Relaxed surfaces of ScTa2O6 (P321)

Miller indices refer to the conventional cell with roughly a = 8.9 Å, c = 4.6 Å. A slab's termination, or an adsorbate's site, needn't be the most stable one. Unless it was free, the lattice is the bulk crystal's, which may come from another functional.

A (01-11) slab (54 O, 9 Sc and 18 Ta atoms, net moment 4.7 μB), relaxed in r2SCAN with the first 30 atoms held:
81
Lattice="8.858 0 0 -4.429 8.9343 0 0 0 27.8927" pbc="T T F"
O 1.492 8.844 11.628
Ta 1.372 1.481 11.986
Sc 4.429 1.339 12.102
O 2.883 2.72 12.517
O 6.044 2.617 12.578
O -0.066 2.6 12.737
Sc 0 4.695 12.734
Ta 3.168 4.695 12.734
O -0.066 6.79 12.731
O -2.814 6.773 12.89
O 2.883 6.671 12.952
Sc 4.429 8.051 13.367
Ta 1.372 7.909 13.482
O 1.492 0.547 13.84
O 7.259 0.387 13.935
O 4.36 0.318 13.951
Ta 7.274 2.339 14.141
O -1.526 4.422 14.145
O 1.593 4.521 14.086
O 4.536 4.636 14.141
Ta -2.744 5.869 14.7
Ta 2.845 0.464 15.26
O 4.536 7.102 15.26
O 1.593 7.217 15.315
O -1.526 7.316 15.256
O 2.83 2.416 15.466
O -0.069 2.486 15.45
O 5.921 2.257 15.561
Ta 1.372 3.829 15.918
Sc 4.429 3.687 16.034
O 4.878 7.13 7.595
O 1.216 1.778 7.875
O 7.922 0.573 8.324
O 0.18 4.611 8.518
Ta -3.515 8.666 8.478
Sc -0.357 2.686 8.625
O 2.779 0.344 9.015
O 5.883 4.343 9.003
O 2.848 4.367 9.034
Sc 4.476 5.766 9.062
Ta 2.661 2.166 9.428
O 2.615 7.071 9.548
Ta 1.313 5.555 9.628
O -3.003 7.166 9.965
Ta 7.427 0.026 10.115
O 7.104 2.06 10.126
O -0.082 6.812 10.112
O 4.442 2.301 10.264
O 0.89 2.488 10.268
Ta 6.007 3.593 10.697
O 4.462 4.801 11.292
O -1.555 4.91 11.336
Ta -1.606 7.063 11.259
O 1.569 4.891 11.398
O 8.785 0.133 11.551
O -1.601 8.914 11.691
O 7.699 0.194 16.604
O 4.335 0.255 16.604
O 5.979 4.934 16.555
O 2.887 5.136 16.567
Ta 3.198 7.079 16.709
Sc -0.013 7.111 16.815
O 1.751 0.188 16.884
O 0.081 4.976 16.963
Ta 6.015 0.96 17.221
Sc 0.196 1.487 17.349
O 7.288 2.606 17.809
O 1.659 7.822 17.83
O 4.575 2.563 17.857
O 1.657 2.957 17.894
Ta -1.636 4.581 17.917
O -1.512 6.741 18.153
O 4.449 6.81 18.177
Ta 3.113 2.499 18.981
Ta -2.763 8.216 18.955
O 0.28 0.491 19.063
O 6.292 4.582 19.518
O 2.94 0.693 19.559
Sc 4.689 5.604 19.825
O 3.426 3.939 20.086
O -3.163 7.196 20.446

A (01-11) slab (90 O, 15 Sc and 30 Ta atoms, net moment 7.2 μB), relaxed in r2SCAN with the first 30 atoms held:
135
Lattice="8.858 0 0 -4.429 8.9343 0 0 0 35.7572" pbc="T T F"
O 5.921 2.257 15.561
Ta 1.372 3.829 15.918
Sc 4.429 3.687 16.034
O 2.883 5.067 16.449
O 6.044 4.964 16.51
O 4.363 0.204 16.663
O -0.066 4.947 16.67
Sc 0 7.043 16.667
Ta 3.168 7.043 16.667
O 1.615 0.187 16.823
O 7.312 0.084 16.884
Sc 0 1.464 17.299
Ta 5.801 1.322 17.415
O 1.492 2.894 17.772
O 4.36 2.665 17.883
O 7.259 2.735 17.867
O 1.593 6.868 18.019
Ta -1.584 4.687 18.073
O -1.526 6.77 18.077
O 4.536 6.983 18.073
Ta -2.744 8.216 18.633
O 0.107 0.515 19.193
O 6.022 0.631 19.247
O 2.903 0.729 19.188
Ta 2.845 2.812 19.192
O -0.069 4.833 19.382
O 2.83 4.764 19.398
O 5.921 4.605 19.493
Ta 1.372 6.176 19.851
Sc 4.429 6.035 19.966
O 4.971 7.234 7.603
O 1.265 1.882 7.892
O 7.976 0.638 8.292
O 0.178 4.71 8.447
Ta -3.432 8.791 8.524
Sc -0.307 2.75 8.717
O 2.939 0.392 8.839
O 2.929 4.447 8.966
O 5.891 4.397 9.022
Sc 4.484 5.938 9.017
Ta 2.676 2.177 9.351
O 2.624 7.043 9.583
Ta 1.384 5.4 9.656
O -2.91 7.175 9.97
Ta 7.551 0.021 10.07
O 7.163 2.108 10.201
O 4.462 2.325 10.249
O -0.045 6.779 10.197
O 1.024 3.102 10.272
Ta 5.987 3.597 10.651
Ta -1.555 7.025 11.239
O 4.469 4.808 11.347
O -1.58 4.929 11.381
O 2.778 0.004 11.646
O 8.721 0.05 11.647
Ta 1.306 1.506 11.632
O 1.652 5.081 11.562
O 1.474 8.781 11.733
Sc 4.404 1.272 12.036
O 2.846 2.742 12.47
O -0.144 2.575 12.729
O 5.935 2.585 12.654
Sc -0.014 4.616 12.721
Ta 3.205 4.649 12.744
O -0.079 6.715 12.89
O -2.858 6.734 12.956
O 2.932 6.718 13.036
Ta 1.354 7.835 13.42
Sc 4.476 8.108 13.454
O 1.521 0.546 13.873
O 4.375 0.315 13.956
O 7.27 0.384 13.995
Ta 7.236 2.293 14.065
O 1.566 4.492 14.123
O -1.52 4.43 14.165
O 4.535 4.65 14.184
Ta -2.689 5.872 14.68
Ta 2.841 0.486 15.215
O 4.564 7.069 15.3
O 1.592 7.229 15.339
O -1.526 7.301 15.285
O 2.847 2.415 15.484
O -0.061 2.49 15.475
O -2.825 7.322 20.427
O 2.89 7.406 20.385
Sc 4.417 0.458 20.629
Ta 7.56 0.471 20.573
O 4.366 2.539 20.604
O -0.046 7.303 20.577
O 1.62 2.527 20.738
O 7.311 2.465 20.783
Sc -0.006 3.808 21.25
Ta 5.787 3.651 21.401
O -1.633 5.073 21.748
O 1.503 5.229 21.689
O 4.348 4.976 21.792
O 2.89 0.163 22.039
O 6.049 0.304 21.959
O 0.064 0.392 22.019
Ta -1.533 7.038 22.028
Ta 1.646 1.652 22.516
O 0.091 2.887 23.146
O 2.947 2.975 23.169
O 5.986 2.954 23.173
Ta 2.769 5.035 23.158
O -0.045 7.224 23.269
O -2.943 6.89 23.382
O 2.763 7.005 23.362
Sc 4.359 8.265 23.79
Ta 1.465 8.534 23.797
O 1.487 0.639 24.369
O 7.32 0.934 24.473
O -1.173 4.911 24.455
O 4.3 4.911 24.47
Ta -1.206 2.841 24.607
Sc 4.437 2.833 24.733
O 1.684 4.813 24.76
O 4.504 0.72 24.864
Ta 5.983 5.638 25.055
Sc 0.176 6.213 25.211
O -1.562 7.333 25.638
Ta 2.747 0.346 25.706
O 6.092 3.597 25.701
O 4.582 7.233 25.682
O 1.67 7.624 25.784
O 2.891 2.478 26.011
O 0.031 2.582 26.071
Ta 1.634 3.972 26.829
Ta 3.141 7.174 26.84
O 0.273 5.205 26.933
O 1.862 0.331 27.338
O 2.944 5.369 27.405
Sc 0.274 1.342 27.703
O 3.457 8.608 27.955
O 1.258 2.95 28.327

A (10-11) slab (54 O, 9 Sc and 18 Ta atoms, net moment 4.7 μB), relaxed in r2SCAN with the first 33 atoms held:
81
Lattice="8.858 0 0 4.429 8.9343 0 0 0 26.5697" pbc="T T F"
Sc 4.429 1.312 11.192
O 8.927 8.134 11.214
O 6.028 8.181 11.16
O 4.322 3.429 11.255
O 10.384 3.324 11.441
O 7.265 3.422 11.382
Ta 5.69 4.695 11.87
Sc 8.858 4.695 11.87
O 10.384 6.067 12.299
O 7.265 5.968 12.358
O 8.927 1.256 12.526
O 4.322 5.961 12.485
Sc 4.429 8.078 12.548
O 6.028 1.209 12.58
Ta 7.486 7.909 12.618
O 2.937 1.05 12.675
Ta 1.584 2.339 13.277
O 8.924 3.698 13.713
O 5.975 3.949 13.712
O 2.814 3.846 13.774
Ta 11.602 5.869 13.836
O 11.672 7.891 13.899
O 5.975 7.788 13.96
O 8.924 8.04 13.959
Ta 6.013 0.464 14.396
O 7.366 1.753 14.997
O 4.498 1.547 15.146
O 1.599 1.594 15.092
Sc 4.429 3.66 15.124
Ta 7.486 3.829 15.054
O 4.322 5.777 15.187
O 7.265 5.77 15.315
O 10.384 5.671 15.373
O 7.017 2.145 7.221
O 1.363 0.82 7.499
O 7.024 4.807 7.612
Sc 8.935 2.256 7.967
Ta 6.098 3.108 8.425
O 4.171 3.973 8.47
Sc 3.775 6.066 8.538
O 10.236 3.632 8.556
O 5.406 7.175 8.598
O 7.767 7.908 8.648
O 11.032 7.262 8.657
Ta 7.245 6.096 8.929
Ta 1.749 0.036 9.12
O 8.975 1.127 9.7
O 2.938 1.547 9.775
O 5.887 1.692 9.753
Ta 2.701 3.529 9.846
O 5.97 5.186 10.014
O 8.808 5.741 10
O 2.846 5.467 10.194
Ta 10.453 7.073 10.435
Ta 7.554 1.53 10.99
O 11.731 8.423 11.066
Ta 5.765 7 15.842
Sc 8.868 7.033 15.894
O 10.33 8.406 16.298
O 6.044 3.494 16.415
O 7.322 8.332 16.402
Sc 8.964 1.543 16.519
O 2.961 3.431 16.53
O 8.894 3.591 16.501
O 4.384 8.339 16.544
Ta 3.151 1.341 16.771
Ta 10.455 4.666 17.256
O 11.69 6.217 17.381
O 8.856 5.931 17.715
O 5.78 6.257 17.671
Ta 11.747 8.226 17.684
O 1.618 1.451 17.78
O 7.31 1.218 17.917
O 4.508 1.71 17.989
Ta 6.17 2.931 18.285
Ta 7.189 5.323 18.69
O 11.007 4.45 18.998
Sc 3.773 5.648 19.093
O 7.717 3.607 19.299
O 5.209 4.255 19.33
O 12.192 7.62 19.382

A (02-21) slab (72 O, 12 Sc and 24 Ta atoms, net moment 9.2 μB), relaxed in r2SCAN with the first 44 atoms held:
108
Lattice="8.858 0 0 -4.429 11.9475 0 0 0 26.6488" pbc="T T F"
O -2.814 9.036 11.188
Sc 4.429 10.399 11.218
O -2.937 11.905 11.194
O 2.883 8.959 11.28
O 2.83 11.786 11.336
Ta 1.372 10.303 11.373
O -0.069 11.725 11.374
Sc 0 7.022 11.725
Ta 3.168 7.022 11.725
O -0.069 2.319 12.076
O 2.83 2.258 12.114
Ta 1.372 3.741 12.076
Sc 4.429 3.645 12.232
O 2.883 5.085 12.169
O 5.921 2.139 12.256
O 6.044 5.008 12.261
O -0.066 5.044 12.417
Ta 2.845 0.347 12.562
O -1.526 7.228 13.147
O 1.593 7.302 13.059
O 4.536 7.429 13.072
Ta -2.744 8.777 13.195
O -1.526 10.327 13.243
O 4.536 10.126 13.318
O 1.593 10.253 13.331
Ta -1.584 5.26 13.828
O 4.363 0.563 13.973
O 1.615 0.599 14.129
O 1.492 3.469 14.134
O 7.312 0.522 14.221
Sc 0 1.962 14.158
Ta 5.801 1.867 14.314
O 4.36 3.289 14.314
O 7.259 3.35 14.276
Sc 0 10.533 14.665
Ta 3.168 10.533 14.665
O -0.069 5.83 15.016
Ta 1.372 7.252 15.017
O 2.83 5.769 15.054
O 2.883 8.596 15.11
O 5.921 5.65 15.196
Sc 4.429 7.156 15.172
O -2.814 8.519 15.202
O -0.066 8.555 15.358
O 1.661 3.248 7.56
O 2.744 8.141 7.845
O 0.137 5.527 7.99
O 2.934 5.606 8.137
O 5.808 5.473 8.343
Sc 4.521 6.98 8.305
O -2.947 8.414 8.387
Ta 1.272 6.864 8.499
O -0.023 8.261 8.497
Ta 2.82 9.979 8.529
Sc 0.022 3.619 8.622
Ta 2.983 3.737 8.783
O 4.418 10.907 8.965
O 2.866 1.584 9.168
O 1.259 10.734 9.213
O -1.598 10.761 9.16
Ta 1.321 0.382 9.277
O -0.149 1.656 9.312
Sc 4.426 0.322 9.41
O 5.968 1.549 9.495
Ta -1.592 8.881 9.542
O 1.506 3.777 10.112
O 7.362 3.783 10.099
O 4.48 3.974 10.177
Ta 6.137 5.262 10.163
O 1.578 6.718 10.346
O 4.493 6.681 10.324
O -1.514 6.778 10.307
Ta 7.226 1.745 10.829
O -0.024 8.989 11.069
Ta 2.864 3.849 15.459
O 1.556 10.832 16.034
O -1.532 10.779 16.065
O 4.479 10.915 16.076
Ta 1.698 0.408 16.212
O 0.08 1.652 16.201
O 5.98 1.825 16.265
O 2.915 1.907 16.321
Ta -1.661 8.785 16.85
O 1.495 4.077 16.974
O 4.299 4.051 16.987
Ta 5.827 5.174 17.105
O 1.548 7.035 17.128
O -1.427 4.14 17.226
O 4.468 6.798 17.224
Sc 0.021 5.664 17.269
O -1.629 6.872 17.263
Ta 7.385 1.984 17.681
O -0.088 9.354 17.915
Ta 1.23 10.726 17.879
O 1.479 0.131 18.031
Sc 4.278 2.109 18.034
O -3.071 9.182 17.989
Sc 4.509 10.719 18.107
O 7.287 0.099 18.163
Ta 3.028 7.564 18.208
O 4.58 0.14 18.395
O 2.763 9.491 18.507
O 6.041 2.559 18.803
Ta 1.356 3.546 18.788
O -0.018 2.306 18.939
O 0.594 5.151 19.192
O 3.003 2.936 19.339
O 2.99 6.738 19.714

A (12-31) slab (90 O, 15 Sc and 30 Ta atoms, net moment 10.6 μB), relaxed in r2SCAN with the first 60 atoms held:
135
Lattice="9.9718 0 0 -0.2724 12.7391 0 0 0 28.9069" pbc="T T F"
O 0.612 10.589 11.658
Ta 8.035 3.944 11.757
O 8.877 5.748 12.126
O 2.32 1.357 12.318
O 9.841 3.099 12.348
O 5.569 10.075 12.35
O 3.111 11.563 12.272
O 6.688 7.332 12.392
Ta 4.358 4.263 12.458
Sc 0.767 4.975 12.761
Ta 4.101 0.562 12.863
Ta 0.424 1.324 12.976
O 4.885 2.477 13.078
O 1.713 6.835 13.096
O 9.254 8.529 13.206
Sc 3.662 9.744 13.155
O 8.232 11.037 13.164
O 5.672 12.605 13.329
O 2.616 4.121 13.351
Sc 6.829 1.773 13.549
Ta 0.173 10.362 13.621
O 7.632 3.722 13.785
O 0.695 12.249 13.845
O 5.153 5.34 13.954
O 4.095 7.875 14.001
Ta 6.476 10.905 14.031
O 8.752 1.098 14.108
O 1.814 9.367 14.071
Ta 5.932 7.192 14.207
O 6.774 8.996 14.576
O 1.28 2.072 14.722
O 3.738 0.584 14.799
O 0.217 4.605 14.768
O 7.738 6.346 14.798
O 4.585 10.58 14.842
Ta 2.255 7.51 14.908
Sc 8.636 8.223 15.211
Ta 1.998 3.81 15.312
Ta 8.292 4.572 15.426
O 2.782 5.724 15.528
O 9.582 10.083 15.546
Sc 1.831 0.252 15.605
O 6.401 1.546 15.613
O 7.151 11.777 15.656
O 3.841 3.114 15.779
O 0.513 7.369 15.801
Sc 4.726 5.021 15.999
Ta 8.314 0.87 16.071
O 5.528 6.97 16.235
O 8.836 2.757 16.295
O 3.05 8.588 16.403
Ta 4.645 1.414 16.481
O 1.992 11.123 16.451
O 9.683 12.615 16.521
O 6.649 4.345 16.557
Ta 3.829 10.44 16.656
O 4.67 12.244 17.026
O 1.634 3.832 17.249
O 9.149 5.32 17.172
O 8.086 7.853 17.218
O 9.601 5.007 8.053
O 7.922 1.209 8.382
O 3.876 2.109 8.403
O 2.599 4.534 8.408
O 5.551 5.358 8.823
Sc 7.666 4.818 8.913
Ta 4.356 3.804 8.973
O 6.207 2.947 9.211
Ta 0.864 4.255 9.179
O 9.242 11.853 9.159
O 1.053 2.301 9.302
Ta 9.494 0.911 9.394
O 1.821 12.422 9.64
O 5.447 8.398 9.812
Ta 6.722 1.168 9.924
O 4.138 10.77 9.852
O 8.906 3.628 10.019
O 7.73 6.623 9.987
Sc 2.967 1.419 10.061
O 6.653 11.858 10.202
Sc 5.719 6.573 10.536
Ta 5.808 10.078 10.479
Ta 2.352 10.914 10.553
O 3.705 3.45 10.696
O 1.273 5.236 10.744
O 0.358 7.742 10.786
O 7.795 9.39 10.771
O 4.768 0.839 10.957
Sc 8.706 11.213 10.97
Ta 2.171 7.2 11.249
O 9.73 0.511 11.368
O 3.853 6.086 11.431
O 2.932 8.937 11.368
Ta 8.546 7.638 11.463
O 7.259 2.063 11.572
O 6.132 4.605 11.597
O 5.578 9.636 17.236
O 2.744 1.052 17.325
Ta 0.158 10.727 17.387
Ta -0.116 7.071 17.644
Sc 6.56 11.434 17.621
O 7.618 0.678 17.843
O 4.252 4.804 18.02
O 0.705 8.994 18.035
O 5.271 2.274 18.104
Ta 6.144 7.8 18.068
Sc 9.54 3.532 18.246
O 8.435 10.768 18.275
O 1.709 6.466 18.388
Sc 2.726 8.229 18.38
Ta 6.188 4.262 18.657
O 3.462 10.202 18.739
Ta 2.388 4.542 18.804
O 6.737 6.04 18.79
O 4.483 7.569 18.876
O 0.973 11.765 18.907
O 0.016 1.603 18.965
O 7.741 3.17 19.036
Ta 1.799 0.978 19.258
O 6.876 8.871 19.462
O 2.802 2.672 19.59
O 0.731 4.383 19.64
Ta 7.984 0.892 19.741
O 3.862 0.147 19.867
Sc 4.762 2.035 20.055
Ta 7.455 10.569 20.191
O 5.354 3.901 20.274
Ta 3.922 11.113 20.319
O 6.497 1.257 20.713
O 9.16 9.898 20.825
O 8.549 12.348 20.83
Sc 0.515 11.321 20.91
O 1.503 0.52 20.996
O 5.663 10.798 21.046
O 2.496 10.655 21.352

A (11-20) slab (54 O, 9 Sc and 18 Ta atoms, net moment 8 μB), relaxed in r2SCAN with the first 36 atoms held:
81
Lattice="4.5797 0 0 0 15.3425 0 0 0 28.3601" pbc="T T F"
O 3.403 0.772 11.879
O 1.177 14.57 11.879
Sc 2.263 2.557 11.986
Sc 0 7.671 11.986
Sc 2.316 12.785 11.986
O 1.199 4.382 12.055
O 3.508 5.871 12.052
O 1.071 9.472 12.052
O 3.38 10.96 12.055
Ta 0 0 13.247
O 1.199 1.585 13.532
O 1.071 6.714 13.512
O 3.508 8.629 13.512
O 3.38 13.758 13.532
O 3.403 3.357 13.585
Ta 0 4.927 13.57
Ta 0 10.415 13.57
O 1.177 11.985 13.585
Ta 2.29 7.671 14.73
O 3.508 0.843 14.822
O 3.38 5.967 14.8
O 1.199 9.376 14.8
O 1.071 14.499 14.822
O 1.177 4.129 14.922
O 3.403 11.213 14.922
Ta 2.29 2.376 15.043
Ta 2.29 12.966 15.043
O 1.177 6.899 16.308
O 3.403 8.443 16.308
Sc 0 0 16.415
Sc 2.316 5.114 16.415
Sc 2.263 10.228 16.415
O 1.071 1.801 16.481
O 3.38 3.289 16.484
O 1.199 12.053 16.484
O 3.508 13.542 16.481
O 1.023 6.622 7.46
O 3.557 8.72 7.46
O 3.711 3.507 7.678
O 0.868 11.836 7.678
Sc 2.322 5.061 7.766
Sc 2.257 10.281 7.766
Ta 0 7.671 8.608
O 3.465 1.032 9.087
O 3.375 6.17 9.104
O 1.205 9.172 9.104
O 1.115 14.311 9.087
Ta 4.392 2.745 9.243
O 1.247 4.173 9.203
O 3.332 11.169 9.203
Ta 0.187 12.597 9.243
Ta 2.29 0 10.211
O 1.204 1.7 10.316
O 3.375 13.642 10.316
O 1.049 6.828 10.408
O 3.53 8.514 10.408
O 3.411 3.57 10.575
Ta 2.224 5.381 10.608
Ta 2.356 9.962 10.608
O 1.169 11.773 10.575
Ta 0 7.671 17.665
O 3.549 0.999 17.933
O 3.344 6.114 17.894
O 1.236 9.229 17.894
O 1.031 14.343 17.933
O 1.261 4.28 18.009
O 3.319 11.062 18.009
Ta 0.099 2.778 18.079
Ta 4.481 12.564 18.079
Ta 2.29 0 18.918
O 1.157 1.585 19.2
O 1.011 6.78 19.243
O 3.569 8.563 19.243
O 3.423 13.757 19.2
O 3.546 3.673 19.38
O 1.033 11.669 19.38
Ta 2.555 5.316 19.531
Ta 2.025 10.026 19.531
Sc 0 7.671 20.702
O 3.18 6.205 21.03
O 1.4 9.138 21.03

A (20-21) slab (72 O, 12 Sc and 24 Ta atoms, net moment 2.5 μB), relaxed in r2SCAN with the first 42 atoms held:
108
Lattice="8.858 0 0 4.429 11.9475 0 0 0 26.381" pbc="T T F"
Ta 1.584 1.749 11.024
O 8.924 3.176 10.989
O 2.814 3.336 10.997
Sc 4.429 10.44 11.388
Ta 7.486 10.303 11.509
O 4.322 5.624 11.697
O 7.265 5.659 11.819
O 10.384 8.458 11.815
O 10.384 5.586 11.907
Ta 5.69 7.022 11.861
Sc 8.858 7.022 11.861
O 7.265 8.385 11.902
O 4.322 8.42 12.025
Ta 7.486 3.741 12.212
Sc 4.429 3.604 12.334
Ta 6.013 0.347 12.698
O 11.672 10.708 12.725
O 8.924 10.868 12.733
O 7.366 1.762 12.841
O 5.975 10.631 12.816
O 1.599 1.643 12.983
O 4.498 1.617 13.05
Ta 11.602 8.777 13.331
O 8.927 3.991 13.612
O 6.028 3.964 13.679
O 2.937 3.845 13.821
O 5.975 6.924 13.846
O 8.924 6.687 13.929
O 2.814 6.847 13.938
Ta 10.442 5.26 13.964
Sc 8.858 2.003 14.328
Ta 3.057 1.867 14.45
O 4.322 9.135 14.637
O 5.955 0.022 14.755
O 10.384 9.097 14.848
O 7.265 9.17 14.76
Ta 5.69 10.533 14.801
Sc 8.858 10.533 14.801
O 7.265 11.896 14.843
O 13.18 11.931 14.965
Ta 7.486 7.252 15.153
Sc 4.429 7.115 15.274
O 7.017 11.455 7.195
O 4.735 8.943 7.355
Ta 2.629 1.337 7.841
O 10.853 8.476 7.972
Ta 5.938 10.115 8.103
Sc 3.76 7.432 8.223
O 7.21 8.637 8.162
O 4.525 11.568 8.154
O 10.413 11.755 8.238
O 4.252 2.367 8.429
O 4.109 5.342 8.511
O 7.355 2.16 8.74
O 6.981 5.041 8.798
O 1.318 2.163 8.933
Sc 8.719 3.639 9.033
Ta 7.512 0.321 9.136
Ta 5.245 3.89 9.073
O 10.269 4.892 9.063
Ta 7.147 6.998 9.157
Sc 4.486 0.185 9.473
O 5.381 7.365 9.743
Ta 10.424 8.833 9.71
O 8.918 7.346 9.831
O 2.76 7.229 9.968
O 8.864 10.1 10.049
O 11.802 10.167 9.991
O 6.033 10.132 10.067
Ta 2.786 5.255 10.251
O 8.921 0.472 10.744
O 6.055 0.533 10.792
O 5.99 3.45 10.889
O 2.929 0.29 11.041
O 7.264 2.282 15.642
O 1.595 2.234 15.718
O 4.448 2.381 15.675
Ta 5.968 3.921 15.778
O 4.45 5.161 15.849
O 10.491 5.186 15.863
O 7.327 5.323 15.921
Ta 7.098 0.383 16.341
O 6.001 7.54 16.528
O 2.904 7.432 16.639
O 8.825 7.483 16.628
O 11.589 10.396 16.676
O 8.911 10.243 16.797
Ta 10.384 8.743 16.947
O 5.346 10.312 16.895
Ta 2.937 5.361 17.476
Ta 7.138 10.666 17.454
O 5.782 0.695 17.578
Ta 0.97 2.003 17.588
O 5.759 3.519 17.571
Sc 4.36 2.106 17.683
Sc 8.569 5.52 17.755
O 8.542 0.541 17.874
O 2.63 0.656 17.889
O 2.815 3.469 17.861
O 8.862 3.497 17.959
O 4.435 6.127 18.385
Sc 12.621 10.219 18.424
O 10.372 5.894 18.496
Ta 5.855 7.507 18.462
O 7.107 9.128 18.492
O 10.855 9.147 18.661
O 7.215 6.365 18.978
O 4.704 8.76 19.298

A (21-30) slab (72 O, 12 Sc and 24 Ta atoms, net moment 8.1 μB), relaxed in r2SCAN with the first 42 atoms held:
108
Lattice="4.5797 0 0 0 23.436 0 0 0 26.2496" pbc="T T F"
O 3.508 17.969 11.014
O 1.071 0.545 11.191
O 1.177 8.429 11.186
O 1.071 16.088 11.376
Sc 2.316 6.696 11.629
Ta 2.29 22.517 11.697
Ta 0 14.345 11.77
O 3.403 20.773 11.91
O 3.38 4.917 12.042
O 3.403 12.806 12.082
O 1.199 18.945 12.137
O 1.071 3.455 12.32
Ta 0 9.445 12.384
O 1.199 11.055 12.364
Ta 2.29 17.258 12.39
Sc 0 1.674 12.595
O 3.38 15.598 12.781
O 3.38 7.943 12.963
O 3.508 23.354 13.001
O 1.177 13.817 13.249
O 1.199 21.893 13.285
O 1.177 6.213 13.351
Ta 0 4.668 13.632
Sc 2.263 20.088 13.562
Ta 2.29 12.118 13.699
O 3.508 10.571 13.772
O 3.403 18.315 13.794
O 3.508 2.903 13.913
O 1.071 8.915 14.09
O 1.177 16.799 14.086
O 1.071 1.022 14.275
Sc 2.316 15.066 14.528
Ta 2.29 7.451 14.597
Ta 0 22.715 14.669
O 3.403 5.707 14.81
O 3.38 13.287 14.941
O 1.199 3.879 15.036
O 3.403 21.176 14.981
O 1.071 11.825 15.219
Ta 2.29 2.193 15.29
Ta 0 17.815 15.283
O 1.199 19.425 15.264
O 1.814 20.321 7.253
O 0.846 4.934 7.564
O 0.81 12.935 7.728
O 3.558 17.569 7.887
O 3.499 1.857 8.012
Sc 2.201 3.406 7.957
O 3.38 9.645 8.024
Ta 4.401 11.232 8.299
Ta 2.409 18.932 8.302
O 0.966 23.382 8.252
O 1.36 15.767 8.415
O 1.06 7.62 8.5
Sc 2.168 21.883 8.635
O 3.135 12.577 8.761
Ta 1.841 14.028 8.832
Ta 0.165 5.937 8.97
O 3.303 4.564 9.187
O 3.491 20.169 9.206
Ta 4.522 1.048 9.339
Ta 2.273 8.787 9.396
O 1.234 10.535 9.353
O 1.146 2.642 9.51
Sc 4.488 16.63 9.493
O 1.042 18.481 9.511
O 3.356 7.167 9.811
O 3.322 23.031 9.979
O 3.563 14.885 10.062
O 1.204 21.235 10.324
O 1.161 5.426 10.441
O 1.155 13.331 10.475
Sc 2.513 11.667 10.605
Ta 2.34 3.658 10.814
Ta 0.028 19.737 10.85
O 3.495 2.184 10.917
O 3.378 9.775 10.924
Sc 0.037 10.1 15.433
O 3.591 0.603 15.767
O 3.494 8.386 15.818
O 3.327 16.328 15.792
O 1.152 22.11 16.141
O 1.232 6.882 16.162
O 1.242 14.543 16.227
O 3.35 3.364 16.568
Ta 0.06 13.121 16.613
Sc 2.223 5.139 16.741
O 3.528 18.938 16.68
O 3.537 11.335 16.786
Ta 2.21 20.524 16.757
O 0.972 17.172 16.998
O 1.554 1.369 17.089
O 0.99 9.433 17.161
Ta 4.258 7.788 17.55
Sc 2.97 0.078 17.633
Ta 0.252 2.676 17.565
Ta 2.506 15.867 17.552
O 3.516 14.222 17.713
O 3.562 6.133 17.866
Ta 2.243 10.593 17.937
O 1.127 12.195 17.946
O 3.266 21.596 17.853
O 1.174 4.127 18.164
O 1.25 19.799 18.171
Sc 4.541 18.308 18.283
O 3.329 9.084 18.615
O 3.958 1.436 18.678
O 3.082 16.984 18.906
